Relaxed point defects in C9N4Be24 (I4/mmm)

Each is one defect in a periodic cell, named by the atoms that it adds and removes. Nearby atoms may have rearranged, and its site needn't be the most stable one. Unless it was free, the lattice is the bulk crystal's, which may come from another functional.

One N vacancy (Be216C81N35, net moment 1 μB), relaxed in r2SCAN:
332
Lattice="9.1837 0 0 0 9.1837 0 -13.7755 -13.7755 28.8042" pbc="T T T"
Be 1.531 0 1.071
Be 4.592 0 1.072
Be 7.652 0 1.071
Be 0 1.531 1.071
Be 3.062 1.531 1.071
Be 6.122 1.531 1.071
Be 1.531 3.062 1.071
Be 4.592 3.062 1.071
Be 7.652 3.062 1.071
Be 0 4.592 1.072
Be 3.062 4.592 1.071
Be 6.122 4.592 1.071
Be 1.531 6.122 1.071
Be 4.592 6.122 1.071
Be 7.652 6.122 1.071
Be 0 7.652 1.071
Be 3.062 7.652 1.071
Be 6.122 7.652 1.071
C 1.53 1.53 2.147
C 4.592 1.531 2.148
C 7.653 1.53 2.147
C 1.531 4.592 2.148
C 4.592 4.592 2.149
C 7.653 4.592 2.148
C 1.53 7.653 2.147
C 4.592 7.653 2.148
C 7.653 7.653 2.147
Be 0 -1.531 3.235
Be 3.061 -1.531 3.235
Be 6.122 -1.531 3.235
Be -1.531 0 3.235
Be 1.531 0 3.235
Be 4.592 0 3.236
Be 0 1.531 3.235
Be 3.061 1.531 3.235
Be 6.122 1.531 3.235
Be -1.531 3.061 3.235
Be 1.531 3.061 3.235
Be 4.592 3.061 3.235
Be 0 4.592 3.236
Be 3.061 4.592 3.235
Be 6.122 4.592 3.235
Be -1.531 6.122 3.235
Be 1.531 6.122 3.235
Be 4.592 6.122 3.235
C 0 0 4.311
C 3.061 0 4.311
C 6.123 0 4.311
C 0 3.061 4.311
C 3.061 3.061 4.312
C 6.123 3.061 4.312
C 0 6.123 4.311
C 3.061 6.123 4.312
C 6.123 6.123 4.312
Be 0 -1.531 5.401
Be 3.061 -1.531 5.402
Be 6.123 -1.531 5.402
Be -1.531 0 5.401
Be 1.531 0 5.401
Be 4.592 0 5.402
Be 0 1.531 5.401
Be 3.061 1.531 5.402
Be 6.123 1.531 5.402
Be -1.531 3.061 5.402
Be 1.531 3.061 5.402
Be 4.592 3.061 5.401
Be 0 4.592 5.402
Be 3.061 4.592 5.401
Be 6.123 4.592 5.401
Be -1.531 6.123 5.402
Be 1.531 6.123 5.402
Be 4.592 6.123 5.401
N -1.531 -1.531 6.218
N 1.531 -1.531 6.218
N 4.592 -1.531 6.218
N -1.531 1.531 6.218
N 1.531 1.531 6.218
N 4.592 1.531 6.218
N -1.531 4.592 6.218
N 1.531 4.592 6.218
N 4.592 4.592 6.218
Be -1.53 -1.53 7.744
Be 1.53 -1.53 7.744
Be 4.592 -1.53 7.743
Be -1.53 1.53 7.744
Be 1.53 1.53 7.744
Be 4.592 1.53 7.743
Be -1.53 4.592 7.743
Be 1.53 4.592 7.743
Be 4.592 4.592 7.743
N -1.531 -1.531 9.263
N 1.531 -1.531 9.263
N 4.592 -1.531 9.263
N -1.531 1.531 9.263
N 1.531 1.531 9.263
N 4.592 1.531 9.263
N -1.531 4.592 9.263
N 1.531 4.592 9.263
N 4.592 4.592 9.262
Be -3.061 -4.592 10.086
Be 0 -4.592 10.086
Be 3.061 -4.592 10.086
Be -4.592 -3.061 10.086
Be -1.53 -3.061 10.086
Be 1.53 -3.061 10.086
Be -3.061 -1.53 10.086
Be 0 -1.53 10.087
Be 3.061 -1.53 10.086
Be -4.592 0 10.086
Be -1.53 0 10.087
Be 1.53 0 10.087
Be -3.061 1.53 10.086
Be 0 1.53 10.087
Be 3.061 1.53 10.086
Be -4.592 3.061 10.086
Be -1.53 3.061 10.086
Be 1.53 3.061 10.086
C -3.061 -3.061 11.167
C 0 -3.061 11.167
C 3.061 -3.061 11.167
C -3.061 0 11.167
C 0 0 11.167
C 3.061 0 11.167
C -3.061 3.061 11.167
C 0 3.061 11.167
C 3.061 3.061 11.167
Be -3.061 -4.592 12.251
Be 0 -4.592 12.252
Be 3.061 -4.592 12.251
Be -4.592 -3.061 12.251
Be -1.53 -3.061 12.252
Be 1.53 -3.061 12.252
Be -3.061 -1.53 12.252
Be 0 -1.53 12.254
Be 3.061 -1.53 12.252
Be -4.592 0 12.252
Be -1.53 0 12.254
Be 1.53 0 12.254
Be -3.061 1.53 12.252
Be 0 1.53 12.254
Be 3.061 1.53 12.252
Be -4.592 3.061 12.251
Be -1.53 3.061 12.252
Be 1.53 3.061 12.252
C -4.592 -4.592 13.33
C -1.53 -4.592 13.33
C 1.53 -4.592 13.33
C -4.592 -1.53 13.33
C -1.53 -1.53 13.331
C 1.53 -1.53 13.331
C -4.592 1.53 13.33
C -1.53 1.53 13.331
C 1.53 1.53 13.331
Be -4.592 -6.124 14.413
Be -1.53 -6.124 14.415
Be 1.53 -6.124 14.415
Be -6.124 -4.592 14.413
Be -3.06 -4.592 14.413
Be 0 -4.592 14.416
Be -4.592 -3.06 14.413
Be -1.53 -3.06 14.415
Be 1.53 -3.06 14.415
Be -6.124 -1.53 14.415
Be -3.06 -1.53 14.415
Be 0 -1.529 14.421
Be -4.592 0 14.416
Be -1.529 0 14.421
Be 1.529 0 14.421
Be -6.124 1.53 14.415
Be -3.06 1.53 14.415
Be 0 1.529 14.421
C -6.124 -6.124 15.491
C -3.06 -6.124 15.491
C 0 -6.123 15.493
C -6.124 -3.06 15.491
C -3.06 -3.06 15.491
C 0 -3.06 15.493
C -6.123 0 15.493
C -3.06 0 15.493
C 0 0 15.496
Be -6.123 -7.657 16.577
Be -3.06 -7.657 16.577
Be 0 -7.656 16.591
Be -7.657 -6.123 16.577
Be -4.592 -6.124 16.572
Be -1.527 -6.123 16.577
Be -6.124 -4.592 16.572
Be -3.06 -4.592 16.572
Be 0 -4.592 16.58
Be -7.657 -3.06 16.577
Be -4.592 -3.06 16.572
Be -1.527 -3.06 16.577
Be -6.123 -1.527 16.577
Be -3.06 -1.527 16.577
Be 0 -1.528 16.591
Be -7.656 0 16.591
Be -4.592 0 16.58
Be -1.528 0 16.591
C -4.592 -4.592 17.646
C -7.658 -7.658 17.662
C -4.592 -7.654 17.651
C -1.525 -7.658 17.662
C -7.654 -4.592 17.651
C -1.53 -4.592 17.651
C -7.658 -1.525 17.662
C -4.592 -1.53 17.651
C -1.525 -1.525 17.662
Be -6.125 -7.659 18.735
Be -3.059 -7.659 18.735
Be -7.659 -6.125 18.735
Be -4.592 -6.125 18.729
Be -1.525 -6.125 18.735
Be -6.125 -4.592 18.729
Be -3.059 -4.592 18.729
Be -7.659 -3.059 18.735
Be -4.592 -3.059 18.729
Be -1.525 -3.059 18.735
Be -6.125 -1.525 18.735
Be -3.059 -1.525 18.735
Be 0 -7.664 18.782
Be 0 -4.592 18.756
Be 0 -1.52 18.782
Be -7.664 0 18.782
Be -4.592 0 18.756
Be -1.52 0 18.782
N -6.122 -6.122 19.544
N -3.062 -6.122 19.544
N -6.122 -3.062 19.544
N -3.062 -3.062 19.544
N -6.123 -9.184 19.554
N -3.061 -9.184 19.554
N -9.184 -6.123 19.554
N -9.184 -3.061 19.554
N -9.184 -9.184 19.669
Be -6.256 -9.184 21.071
Be -2.927 -9.184 21.071
Be -9.184 -6.256 21.071
Be -6.129 -6.129 21.057
Be -3.055 -6.129 21.057
Be -6.129 -3.055 21.057
Be -3.055 -3.055 21.057
Be -9.184 -2.927 21.071
Be -9.184 -9.184 21.298
N -6.084 -9.184 22.59
N -3.1 -9.184 22.59
N -9.184 -6.084 22.59
N -6.118 -6.118 22.581
N -3.066 -6.118 22.581
N -9.184 -3.1 22.59
N -6.118 -3.066 22.581
N -3.066 -3.066 22.581
Be -9.184 -10.775 23.361
Be -6.107 -10.719 23.377
Be -3.077 -10.719 23.377
Be -10.775 -9.184 23.361
Be -7.593 -9.184 23.361
Be -4.592 -9.184 23.403
Be -9.184 -7.593 23.361
Be -6.107 -7.648 23.377
Be -3.077 -7.648 23.377
Be -10.719 -6.107 23.377
Be -7.648 -6.107 23.377
Be -4.592 -6.115 23.392
Be -9.184 -4.592 23.403
Be -6.115 -4.592 23.392
Be -3.068 -4.592 23.392
Be -10.719 -3.077 23.377
Be -7.648 -3.077 23.377
Be -4.592 -3.068 23.392
C -10.695 -10.695 24.439
C -7.672 -10.695 24.439
C -10.695 -7.672 24.439
C -7.672 -7.672 24.439
C -4.592 -10.718 24.483
C -4.592 -7.649 24.483
C -10.718 -4.592 24.483
C -7.649 -4.592 24.483
C -4.592 -4.592 24.482
Be -9.184 -10.706 25.538
Be -6.118 -10.709 25.548
Be -3.066 -10.709 25.548
Be -10.706 -9.184 25.538
Be -7.661 -9.184 25.538
Be -9.184 -7.661 25.538
Be -6.118 -7.658 25.548
Be -3.066 -7.658 25.548
Be -10.709 -6.118 25.548
Be -7.658 -6.118 25.548
Be -10.709 -3.066 25.548
Be -7.658 -3.066 25.548
Be -4.592 -9.184 25.555
Be -4.592 -6.123 25.552
Be -9.184 -4.592 25.555
Be -6.123 -4.592 25.552
Be -3.061 -4.592 25.552
Be -4.592 -3.061 25.552
C -12.239 -12.239 26.627
C -9.184 -12.24 26.625
C -6.128 -12.239 26.627
C -12.24 -9.184 26.625
C -9.184 -9.184 26.626
C -6.127 -9.184 26.625
C -12.239 -6.128 26.627
C -9.184 -6.127 26.625
C -6.128 -6.128 26.627
Be -10.713 -12.242 27.712
Be -7.654 -12.242 27.712
Be -4.592 -12.241 27.712
Be -12.242 -10.713 27.712
Be -9.184 -10.713 27.71
Be -6.125 -10.713 27.712
Be -10.713 -9.184 27.71
Be -7.655 -9.184 27.71
Be -4.592 -9.184 27.715
Be -12.242 -7.654 27.712
Be -9.184 -7.655 27.71
Be -6.125 -7.654 27.712
Be -10.713 -6.125 27.712
Be -7.654 -6.125 27.712
Be -4.592 -6.127 27.712
Be -12.241 -4.592 27.712
Be -9.184 -4.592 27.715
Be -6.127 -4.592 27.712
C -10.713 -10.713 28.79
C -7.654 -10.713 28.79
C -4.592 -10.713 28.789
C -10.713 -7.654 28.79
C -7.654 -7.654 28.79
C -4.592 -7.654 28.789
C -10.713 -4.592 28.789
C -7.654 -4.592 28.789
C -4.592 -4.592 28.785
